Relaxed structures from a DFT study of these cases:
- an O vacancy near the interface of amorphous HfO2 on amorphous InGaZnO4
- an O vacancy with Mg in place of Hf beside it near the interface of amorphous HfO2 on amorphous InGaZnO4

They can include metastable forms and reference structures, such as a clean host or a free molecule. Learned potentials proposed many of the starting structures, and made any amorphous part.

A periodic cell (Ga20Hf39In20MgO159Zn20, charge -2), relaxed in r2SCAN:
259
Lattice="11 0 0 0 11 0 0 0 26.3517" pbc="T T T"
O 7.886 1.07 0.048
O 6.051 8.404 0.105
In 1.72 9.32 0.251
O 4.364 5.71 0.424
O 5.174 0.094 0.454
Ga 0.84 4.345 0.727
O 3.436 8.271 0.662
In 9.548 2.157 0.929
O 10.335 5.589 0.853
Zn 5.222 2.037 1.008
O 0.219 7.95 1.124
O 7.609 9.81 1.526
Zn 6.956 7.501 1.611
O 7.164 5.438 1.688
In 4.835 9.581 1.823
O 0.726 10.299 1.841
In 1.861 1.053 1.925
In 9.677 9.568 1.876
O 0.704 2.837 1.973
O 1.817 5.372 1.989
Zn 7.265 0.623 2.086
O 3.637 2.17 2.193
Ga 8.979 5.531 2.23
In 3.638 6.592 2.21
O 6.626 2.444 2.329
O 8.778 7.482 2.276
Ga 0.66 6.791 2.503
O 9.211 3.679 2.642
O 9.257 0.848 2.651
O 5.339 7.767 2.793
O 3.185 10.458 2.817
Zn 2.964 3.783 2.946
Zn 6.198 4.219 2.953
O 2.002 7.844 3.134
O 5.828 10.877 3.391
O 4.499 4.921 3.456
O 10.439 5.956 3.635
Ga 1.609 9.628 3.595
Zn 4.211 0.945 3.72
In 0.087 3.86 3.804
Zn 8.162 2.466 3.877
O 10.332 9.291 3.932
O 1.204 0.624 4.087
O 7.628 6.021 4.483
In 9.105 7.618 4.54
In 10.178 0.376 4.622
O 1.974 4.016 4.6
In 5.742 7.215 4.781
Ga 6.814 10.403 4.847
O 6.747 3.311 4.984
O 3.63 6.802 5.008
O 7.273 8.675 4.982
O 8.149 0.704 5.222
O 10.16 2.654 5.201
O 3.705 1.756 5.381
O 2.073 9.455 5.445
In 3.636 4.783 5.622
Ga 7.254 4.849 5.851
Zn 5.401 2.201 6.049
In 2 0.645 6.097
Ga 2.974 8.022 6.167
O 5.948 0.115 6.324
O 5.634 5.619 6.348
O 9.896 7.549 6.503
O 10.959 10.756 6.523
O 4.744 8.485 6.732
Zn 0.358 8.827 6.825
Ga 10.591 3.108 6.953
Ga 7.734 0.998 7.09
O 8.343 4.926 7.328
O 0.066 4.816 7.44
O 1.798 7.498 7.468
Ga 4.866 10.165 7.479
O 0.961 1.959 7.615
Ga 9.743 6.137 7.636
O 6.437 2.265 7.683
O 3.217 4.505 7.671
O 3.136 10.781 7.729
O 9.172 2.187 7.777
Zn 5.569 6.987 7.754
O 8.467 10.617 8.074
Zn 1.707 5.67 8.161
In 10.388 0.445 8.48
O 7.221 7.277 8.717
In 7.701 3.557 8.854
O 0.572 9.594 8.914
Zn 2.101 2.377 9.059
O 5.746 10.426 9.052
Ga 4.184 4.57 9.328
O 4.494 6.493 9.289
In 7.578 9.213 9.292
Ga 2.365 10.051 9.26
Zn 5.53 1.407 9.422
O 10.28 6.709 9.388
O 3.954 2.673 9.562
O 6.062 4.506 10.024
O 3.621 8.954 10.015
Ga 10.912 8.352 10.146
O 2.392 5.468 10.197
O 2.114 0.517 10.319
O 7.211 2.027 10.26
O 9.149 4.04 10.26
O 10.082 0.954 10.53
In 6.306 6.618 10.568
Ga 3.152 7.199 10.592
O 9.272 9.044 10.647
O 1.361 2.918 10.827
Ga 9.644 5.713 10.835
O 6.469 8.782 11.112
Ga 4.92 9.869 11.095
O 1.407 7.911 11.156
O 5.105 0.695 11.309
In 8.137 0.596 11.413
In 10.358 2.865 11.509
In 3.401 1.829 11.563
Zn 0.741 0.316 11.671
Zn 6.664 3.254 11.735
O 8.14 6.361 11.674
Ga 1.78 4.497 11.751
O 4.543 6.776 11.939
O 10.886 4.989 11.97
O 3.592 3.909 12.057
In 8.659 8.44 12.617
O 0.233 9.825 12.692
O 4.194 9.47 12.772
Ga 4.425 5.237 12.928
O 7.612 2.018 12.959
O 10.75 1.583 13.135
O 6.154 4.534 13.097
Ga 1.009 8.169 13.073
O 8.191 10.466 13.121
O 2.529 0.957 13.244
O 10.342 7.339 13.238
Zn 7.597 5.902 13.545
O 2.08 6.572 13.515
Zn 5.444 8.268 13.46
O 1.374 3.892 13.571
Mg 0.303 5.632 13.905
O 7.167 7.72 13.864
Zn 10.186 10.762 13.957
Zn 3.163 10.271 14.141
Hf 1.379 2.147 14.417
Hf 7.412 0.936 14.677
O 4.382 5.426 14.778
O 1.828 8.741 14.79
O 5.633 2.236 15.136
O 7.73 4.928 15.2
Hf 5.887 4.181 15.332
Hf 2.992 6.957 15.333
O 4.677 8.114 15.328
O 0.641 0.263 15.507
O 8.939 10.826 15.492
O 8.468 2.324 15.729
O 10.418 5.751 15.691
O 6.031 10.789 15.728
O 2.867 2.478 15.834
O 0.077 2.781 15.92
O 3.321 10.654 16.043
O 1.979 5.399 16.183
Hf 9.336 4.184 16.257
Hf 4.486 1.205 16.532
Hf 10.028 1.107 16.587
Hf 5.796 8.998 16.739
Hf 1.306 9.687 16.699
O 7.477 7.997 16.959
O 10.746 8.178 17.074
O 2.357 7.826 17.177
O 5.693 4.414 17.293
Hf 1.874 3.428 17.427
Hf 0.593 6.332 17.369
O 10.96 4.312 17.723
O 10.5 10.565 17.848
O 8.39 4.735 17.889
O 5.875 1.498 18.023
O 5.06 7.419 17.955
Hf 9.049 8.76 18.132
O 3.548 2.373 18.237
Hf 6.724 6.176 18.235
O 9.376 2 18.306
O 2.258 10.28 18.341
O 5.089 9.947 18.483
O 7.966 10.417 18.546
O 1.107 2.004 18.621
O 2.183 5.111 18.71
Hf 3.505 8.524 19.024
Hf 5.274 3.256 19.131
Hf 9.858 3.784 19.344
O 10.6 6.159 19.308
O 8.128 7.243 19.253
Hf 6.301 0.256 19.714
Hf 9.666 0.413 19.654
Hf 2.548 0.883 19.656
O 5.81 5.348 19.743
O 1.659 7.819 19.752
O 9.983 9 19.968
O 6.866 2.552 20.162
O 4.569 1.283 20.346
Hf 1.373 5.802 20.38
O 8.594 4.799 20.485
O 0.52 0.208 20.613
O 2.986 9.958 20.623
O 4.247 7.625 20.673
O 9.699 2.206 20.773
O 4.225 3.818 20.795
O 0.383 4.069 20.775
O 8.091 0.185 20.916
Hf 9.267 6.689 20.921
Hf 0.788 9.163 21.066
O 2.276 2.027 21.375
O 5.983 9.919 21.429
Hf 4.648 5.733 21.606
Hf 7.549 3.578 21.764
O 0.131 7.069 21.786
Hf 0.388 2.246 21.887
O 7.936 7.833 21.885
O 2.535 5.947 22.003
Hf 4.136 2.34 22.312
O 6.495 5.22 22.293
Hf 4.177 9.238 22.25
Hf 7.89 9.792 22.393
O 2.078 8.712 22.622
O 10.068 9.589 22.563
O 4.037 0.241 22.833
O 8.93 5.583 22.83
O 6.169 2.442 22.871
O 5.081 7.391 23.092
O 4.133 4.295 23.21
O 8.728 2.88 23.262
O 0.609 0.815 23.453
O 0.41 3.401 23.533
Hf 1.515 6.984 23.463
Hf 7.238 6.731 23.566
O 8.504 0.122 24.009
O 7.227 8.782 24.109
O 3.251 2.131 24.293
Hf 9.677 4.428 24.361
Hf 10.386 10.424 24.385
O 3.967 9.278 24.503
O 6.111 0.327 24.563
Hf 7.315 2.002 24.581
O 0.08 6.029 24.597
O 2.939 6.349 24.702
Hf 4.113 0.252 24.87
O 5.886 5.849 24.889
O 0.598 8.634 24.89
Hf 1.19 2.063 25.011
Hf 3.97 4.351 25.178
O 8.487 6.375 25.22
Hf 4.574 7.424 25.319
O 8.193 3.644 25.582
O 5.54 3.075 25.73
Hf 7.252 10.037 25.793
O 10.784 0.801 25.916
O 10.714 3.332 25.921
Hf 10.142 7.28 25.878
O 9.283 9.256 25.902
O 2.228 3.7 26.008
O 2.369 0.391 26.105
Zn 6.785 4.807 26.27

A periodic cell (Ga20Hf39In20MgO159Zn20, charge -2), relaxed in r2SCAN:
259
Lattice="11 0 0 0 11 0 0 0 26.3517" pbc="T T T"
O 7.872 1.064 0.056
O 6.046 8.402 0.112
In 1.726 9.319 0.228
O 4.37 5.713 0.445
O 5.187 0.088 0.457
Ga 0.857 4.345 0.718
O 3.432 8.267 0.674
In 9.534 2.16 0.899
O 10.368 5.606 0.891
Zn 5.237 2.029 0.995
O 0.203 7.97 1.115
O 7.618 9.79 1.531
Zn 6.968 7.486 1.591
O 7.171 5.416 1.697
In 4.846 9.563 1.81
O 0.738 10.298 1.837
In 1.874 1.044 1.901
In 9.686 9.568 1.854
O 0.743 2.844 1.983
O 1.834 5.366 1.984
Zn 7.268 0.606 2.068
O 3.652 2.15 2.185
Ga 8.983 5.514 2.238
In 3.639 6.594 2.23
O 6.63 2.424 2.343
O 8.778 7.459 2.292
Ga 0.641 6.769 2.461
O 9.266 0.849 2.641
O 9.22 3.662 2.646
O 5.362 7.751 2.789
O 3.198 10.445 2.807
Zn 2.945 3.767 2.893
Zn 6.203 4.2 2.948
O 1.974 7.827 3.114
O 5.837 10.861 3.383
O 4.497 4.861 3.456
O 10.452 5.933 3.636
Ga 1.614 9.617 3.562
Zn 4.221 0.931 3.706
In 0.095 3.846 3.798
Zn 8.156 2.441 3.866
O 10.326 9.289 3.91
O 1.224 0.616 4.085
O 7.66 5.994 4.517
In 9.125 7.602 4.52
In 10.194 0.367 4.601
O 1.987 4.002 4.574
In 5.788 7.21 4.774
Ga 6.83 10.39 4.832
O 3.668 6.809 4.901
O 6.747 3.294 4.986
O 7.304 8.668 4.959
O 8.162 0.69 5.208
O 10.188 2.623 5.188
O 3.731 1.73 5.377
O 2.092 9.432 5.399
In 3.641 4.807 5.556
Ga 7.256 4.815 5.88
In 2.031 0.59 6.089
Zn 5.414 2.156 6.072
Ga 2.996 7.995 6.092
O 5.946 0.085 6.299
O 5.636 5.616 6.303
O 9.916 7.487 6.464
O 10.975 10.695 6.477
O 4.768 8.443 6.664
Zn 0.39 8.751 6.809
Ga 10.641 3.026 6.947
Ga 7.741 0.96 7.088
O 1.823 7.38 7.34
O 0.072 4.746 7.408
O 8.338 4.871 7.362
Ga 4.873 10.111 7.456
O 1.019 1.897 7.569
O 3.284 4.476 7.561
Ga 9.755 6.078 7.599
O 6.488 2.252 7.658
Zn 5.538 6.949 7.746
O 3.123 10.645 7.687
O 9.208 2.128 7.754
O 8.461 10.532 7.99
Zn 1.737 5.576 8.12
In 10.4 0.316 8.42
O 7.177 7.283 8.683
O 0.589 9.446 8.817
In 7.802 3.447 8.913
O 5.764 10.398 8.998
Zn 2.058 2.187 9.14
Ga 4.17 4.499 9.287
O 4.488 6.418 9.254
O 10.214 6.63 9.333
In 7.561 9.204 9.291
Ga 2.361 9.932 9.272
Zn 5.515 1.343 9.457
O 3.962 2.621 9.495
O 6.066 4.456 9.975
O 3.661 8.861 9.988
O 2.385 5.346 10.077
Ga 10.88 8.268 10.11
O 7.205 1.889 10.236
O 2.172 0.423 10.251
O 10.166 0.86 10.354
In 6.304 6.582 10.548
O 8.869 3.932 10.638
Ga 3.122 7.1 10.553
O 9.275 9.035 10.589
Ga 9.606 5.592 10.803
O 1.423 2.681 10.927
O 1.41 7.905 11.077
O 6.463 8.762 11.096
Ga 4.882 9.804 11.144
O 5.042 0.624 11.296
In 8.459 0.781 11.426
Zn 0.675 0.739 11.584
In 3.412 1.829 11.566
Zn 6.815 3.374 11.622
O 8.155 6.427 11.603
Ga 1.625 4.345 11.666
O 0.042 5.301 11.837
O 4.52 6.728 11.879
O 3.507 3.918 12.051
In 8.551 8.46 12.551
O 0.468 10.051 12.617
O 4.179 9.404 12.815
O 7.726 2.114 12.937
Ga 4.43 5.198 12.883
Ga 1.03 8.325 13.017
O 8.175 10.526 13.034
In 9.548 3.467 13.097
O 6.171 4.519 13.095
O 10.651 1.63 13.225
O 2.622 1.042 13.325
O 10.328 7.597 13.27
O 2.031 6.731 13.541
Zn 5.433 8.192 13.499
O 1.237 3.951 13.567
Zn 7.765 5.789 13.564
Mg 0.238 5.811 13.829
O 7.155 7.608 13.816
Zn 10.29 10.715 13.933
Zn 3.147 10.307 14.147
Hf 1.394 2.198 14.408
Hf 7.44 0.929 14.65
O 4.324 5.471 14.719
O 1.819 8.847 14.838
O 5.683 2.261 15.109
Hf 5.803 4.236 15.338
Hf 2.959 7.008 15.32
O 7.549 5.114 15.45
O 4.669 8.134 15.352
O 8.992 10.861 15.431
O 0.686 0.327 15.549
O 8.507 2.373 15.657
O 10.415 5.879 15.721
O 6.094 10.81 15.724
O 2.886 2.566 15.824
O 0.111 2.833 15.944
O 3.399 10.692 16.069
Hf 9.326 4.296 16.208
O 1.979 5.443 16.203
Hf 4.499 1.271 16.503
Hf 10.044 1.164 16.563
Hf 1.287 9.718 16.712
Hf 5.769 9.042 16.751
O 7.459 8.055 16.952
O 10.746 8.232 17.109
O 2.35 7.863 17.196
O 5.569 4.385 17.312
Hf 1.852 3.469 17.416
Hf 0.6 6.385 17.386
O 10.936 4.366 17.703
O 10.468 10.609 17.849
O 8.382 4.72 17.913
O 5.853 1.498 18.03
O 5.053 7.427 17.96
Hf 9.026 8.782 18.13
O 3.515 2.367 18.235
Hf 6.71 6.17 18.184
O 9.351 2.022 18.289
O 2.25 10.304 18.354
O 5.088 9.941 18.531
O 1.077 2.058 18.65
O 7.949 10.44 18.566
O 2.173 5.119 18.727
Hf 3.495 8.534 19.022
Hf 5.242 3.262 19.122
O 8.108 7.237 19.223
Hf 9.834 3.814 19.311
O 10.593 6.172 19.321
Hf 9.635 0.453 19.634
Hf 2.528 0.911 19.639
Hf 6.281 0.265 19.72
O 5.82 5.351 19.727
O 1.649 7.824 19.761
O 9.963 8.966 19.982
O 6.845 2.553 20.153
O 4.547 1.297 20.358
Hf 1.36 5.801 20.39
O 8.604 4.821 20.516
O 0.481 0.224 20.614
O 2.96 9.967 20.636
O 4.241 7.634 20.682
O 9.66 2.237 20.762
O 4.207 3.836 20.795
O 0.369 4.076 20.784
O 8.079 0.197 20.93
Hf 9.256 6.727 20.9
Hf 0.778 9.173 21.059
O 2.259 2.032 21.386
O 5.967 9.932 21.449
Hf 4.653 5.741 21.589
Hf 7.538 3.573 21.734
O 0.123 7.075 21.799
Hf 0.363 2.257 21.861
O 7.901 7.843 21.877
O 2.536 5.954 22.008
Hf 4.159 9.241 22.243
Hf 4.12 2.346 22.302
O 6.494 5.222 22.291
Hf 7.873 9.8 22.389
O 2.063 8.718 22.63
O 10.05 9.586 22.574
O 4.021 0.244 22.839
O 6.16 2.441 22.873
O 8.931 5.628 22.864
O 5.075 7.396 23.105
O 4.132 4.299 23.212
O 8.714 2.894 23.251
O 0.596 0.822 23.452
O 0.395 3.4 23.532
Hf 1.51 6.985 23.452
Hf 7.232 6.733 23.563
O 8.497 0.137 24.016
O 7.236 8.781 24.121
O 3.247 2.134 24.298
Hf 9.678 4.426 24.341
Hf 10.381 10.431 24.373
O 3.949 9.279 24.52
O 6.108 0.322 24.559
Hf 7.31 1.999 24.562
O 0.079 6.028 24.609
O 2.932 6.349 24.716
Hf 4.112 0.256 24.861
O 5.877 5.842 24.891
O 0.589 8.641 24.889
Hf 1.188 2.072 24.996
Hf 3.981 4.354 25.175
O 8.467 6.373 25.265
Hf 4.564 7.421 25.315
O 8.213 3.622 25.595
O 5.549 3.074 25.732
Hf 7.248 10.035 25.788
O 10.783 0.816 25.924
O 10.722 3.349 25.93
Hf 10.135 7.282 25.869
O 9.283 9.265 25.908
O 2.241 3.696 26.011
O 2.37 0.389 26.109
Zn 6.812 4.815 26.255

A periodic cell (Ga20Hf39In20MgO159Zn20, charge -1, net moment 1 μB), relaxed in r2SCAN:
259
Lattice="11 0 0 0 11 0 0 0 26.3517" pbc="T T T"
O 7.88 1.067 0.058
O 6.047 8.411 0.117
In 1.716 9.329 0.25
O 4.367 5.716 0.436
O 5.174 0.102 0.466
Ga 0.854 4.35 0.731
O 3.43 8.278 0.669
In 9.539 2.169 0.915
O 10.358 5.608 0.88
Zn 5.22 2.043 1.004
O 0.206 7.971 1.131
O 7.619 9.806 1.537
Zn 6.958 7.505 1.612
O 7.167 5.442 1.688
In 4.833 9.583 1.824
In 1.867 1.06 1.92
In 9.682 9.567 1.877
O 0.728 10.309 1.856
O 0.722 2.849 1.988
O 1.824 5.376 2.003
Zn 7.258 0.623 2.076
O 3.643 2.176 2.203
Ga 8.981 5.536 2.236
In 3.631 6.604 2.207
O 6.618 2.448 2.34
O 8.772 7.48 2.305
Ga 0.649 6.792 2.496
O 9.215 3.688 2.645
O 9.245 0.879 2.665
O 5.337 7.768 2.798
O 3.19 10.465 2.828
Zn 2.959 3.792 2.941
Zn 6.185 4.227 2.93
O 1.99 7.845 3.139
O 5.834 10.879 3.399
O 4.5 4.921 3.478
Ga 1.614 9.633 3.592
Zn 4.218 0.953 3.72
O 10.443 5.958 3.651
In 0.089 3.866 3.804
Zn 8.153 2.464 3.853
O 10.317 9.302 3.942
O 1.208 0.632 4.097
O 7.625 6.016 4.499
In 9.102 7.618 4.544
In 10.181 0.387 4.619
O 1.977 4.012 4.609
In 5.745 7.203 4.776
Ga 6.82 10.396 4.85
O 6.76 3.292 5.003
O 3.633 6.814 5.01
O 7.266 8.666 5
O 8.157 0.689 5.238
O 10.17 2.662 5.207
O 3.718 1.759 5.392
O 2.073 9.461 5.447
In 3.624 4.8 5.619
Ga 7.25 4.837 5.858
Zn 5.421 2.181 6.048
In 2.005 0.645 6.094
Ga 2.974 8.03 6.169
O 5.954 0.107 6.33
O 5.625 5.604 6.348
O 9.889 7.546 6.511
O 10.959 10.758 6.524
O 4.741 8.483 6.744
Zn 0.355 8.827 6.819
Ga 10.597 3.11 6.955
Ga 7.742 0.991 7.096
O 8.34 4.92 7.335
O 0.062 4.816 7.457
O 1.794 7.496 7.461
Ga 4.866 10.163 7.483
O 0.968 1.959 7.609
Ga 9.737 6.136 7.646
O 6.447 2.257 7.691
O 3.219 4.51 7.663
Zn 5.564 6.977 7.749
O 3.137 10.782 7.729
O 9.181 2.182 7.778
O 8.471 10.621 8.097
Zn 1.707 5.673 8.166
In 10.399 0.443 8.478
O 7.217 7.267 8.709
In 7.716 3.542 8.862
O 0.572 9.593 8.906
Zn 2.11 2.372 9.049
O 5.753 10.426 9.05
Ga 4.188 4.566 9.324
O 4.5 6.483 9.287
In 7.571 9.201 9.278
Ga 2.363 10.05 9.261
Zn 5.537 1.406 9.428
O 10.267 6.718 9.395
O 3.96 2.675 9.549
O 6.074 4.493 10.014
O 3.626 8.954 10.004
Ga 10.903 8.364 10.147
O 2.387 5.479 10.186
O 2.104 0.52 10.306
O 7.228 2.004 10.265
O 9.16 4.039 10.261
O 10.107 0.963 10.52
In 6.305 6.612 10.567
Ga 3.153 7.203 10.59
O 9.26 9.066 10.632
O 1.384 2.933 10.813
Ga 9.645 5.716 10.847
O 1.406 7.926 11.143
O 6.47 8.784 11.095
Ga 4.921 9.87 11.091
O 5.084 0.699 11.296
In 8.197 0.626 11.434
In 10.392 2.874 11.501
In 3.389 1.841 11.557
Zn 0.77 0.312 11.701
Zn 6.663 3.25 11.735
O 8.134 6.362 11.667
Ga 1.791 4.513 11.752
O 4.545 6.779 11.929
O 3.605 3.921 12.034
O 10.894 4.984 11.966
In 8.657 8.444 12.606
O 0.197 9.808 12.674
O 4.196 9.472 12.766
Ga 4.43 5.243 12.926
O 7.608 2.025 12.962
O 10.734 1.579 13.119
O 6.158 4.541 13.086
Ga 1 8.159 13.062
O 8.175 10.465 13.101
O 2.492 0.939 13.212
O 10.334 7.319 13.2
O 2.079 6.558 13.489
Zn 5.445 8.28 13.472
O 1.38 3.874 13.555
Zn 7.594 5.908 13.552
Mg 0.309 5.617 13.912
O 7.17 7.728 13.854
Zn 10.187 10.752 13.966
Zn 3.158 10.265 14.135
Hf 1.37 2.137 14.423
Hf 7.395 0.938 14.68
O 4.379 5.425 14.771
O 1.817 8.731 14.768
O 5.619 2.234 15.131
O 7.721 4.927 15.199
Hf 5.88 4.179 15.336
Hf 2.985 6.957 15.323
O 4.672 8.113 15.326
O 0.625 0.255 15.491
O 8.925 10.823 15.479
O 8.445 2.32 15.736
O 10.405 5.747 15.684
O 6.018 10.784 15.723
O 2.856 2.472 15.826
O 0.057 2.775 15.905
O 3.3 10.655 16.03
O 1.965 5.401 16.162
Hf 9.326 4.181 16.259
Hf 4.479 1.197 16.532
Hf 10.012 1.103 16.584
Hf 5.797 8.991 16.744
Hf 1.302 9.685 16.698
O 7.478 7.989 16.959
O 10.743 8.174 17.071
O 2.353 7.827 17.163
O 5.687 4.412 17.292
Hf 1.871 3.425 17.428
Hf 0.588 6.328 17.364
O 10.955 4.307 17.714
O 10.5 10.564 17.84
O 8.385 4.734 17.893
O 5.871 1.494 18.018
O 5.059 7.416 17.954
Hf 9.048 8.755 18.134
O 3.545 2.371 18.23
Hf 6.727 6.173 18.239
O 9.376 1.999 18.304
O 2.255 10.278 18.337
O 5.084 9.947 18.476
O 7.965 10.415 18.541
O 1.105 2.004 18.618
O 2.178 5.112 18.697
Hf 3.505 8.52 19.024
Hf 5.269 3.251 19.129
Hf 9.861 3.785 19.346
O 10.6 6.15 19.309
O 8.128 7.24 19.257
Hf 6.302 0.256 19.712
Hf 9.667 0.411 19.653
Hf 2.547 0.879 19.656
O 5.814 5.34 19.747
O 1.66 7.815 19.747
O 9.986 8.999 19.968
O 6.862 2.541 20.158
O 4.565 1.28 20.343
Hf 1.376 5.799 20.377
O 8.601 4.796 20.498
O 0.521 0.207 20.613
O 2.984 9.955 20.621
O 4.249 7.623 20.674
O 9.7 2.203 20.772
O 4.224 3.817 20.796
O 0.39 4.064 20.774
O 8.092 0.181 20.913
Hf 9.268 6.69 20.926
Hf 0.792 9.16 21.063
O 2.276 2.023 21.375
O 5.982 9.921 21.429
Hf 4.652 5.731 21.608
Hf 7.539 3.571 21.757
O 0.136 7.068 21.784
Hf 0.389 2.242 21.885
O 7.932 7.836 21.886
O 2.537 5.944 22.002
Hf 4.178 9.236 22.249
Hf 4.133 2.338 22.312
O 6.499 5.219 22.299
Hf 7.887 9.793 22.394
O 2.08 8.71 22.623
O 10.065 9.59 22.567
O 4.036 0.239 22.836
O 8.939 5.602 22.842
O 6.166 2.435 22.874
O 5.083 7.392 23.096
O 4.136 4.294 23.213
O 8.719 2.89 23.261
O 0.612 0.817 23.458
O 0.406 3.399 23.536
Hf 1.52 6.981 23.46
Hf 7.241 6.733 23.568
O 8.502 0.128 24.014
O 7.23 8.781 24.116
O 3.251 2.129 24.297
Hf 9.684 4.426 24.355
Hf 10.386 10.428 24.383
O 3.964 9.278 24.51
O 6.111 0.323 24.57
Hf 7.313 1.999 24.58
O 0.085 6.03 24.602
O 2.943 6.349 24.707
Hf 4.114 0.252 24.87
O 5.886 5.851 24.894
O 0.599 8.639 24.893
Hf 1.194 2.07 25.012
Hf 3.979 4.355 25.18
O 8.487 6.369 25.239
Hf 4.574 7.428 25.32
O 8.214 3.627 25.6
O 5.55 3.079 25.732
Hf 7.256 10.036 25.795
O 10.782 0.812 25.923
O 10.727 3.348 25.931
Hf 10.146 7.283 25.875
O 9.285 9.258 25.906
O 2.242 3.699 26.019
O 2.371 0.394 26.116
Zn 6.812 4.815 26.259
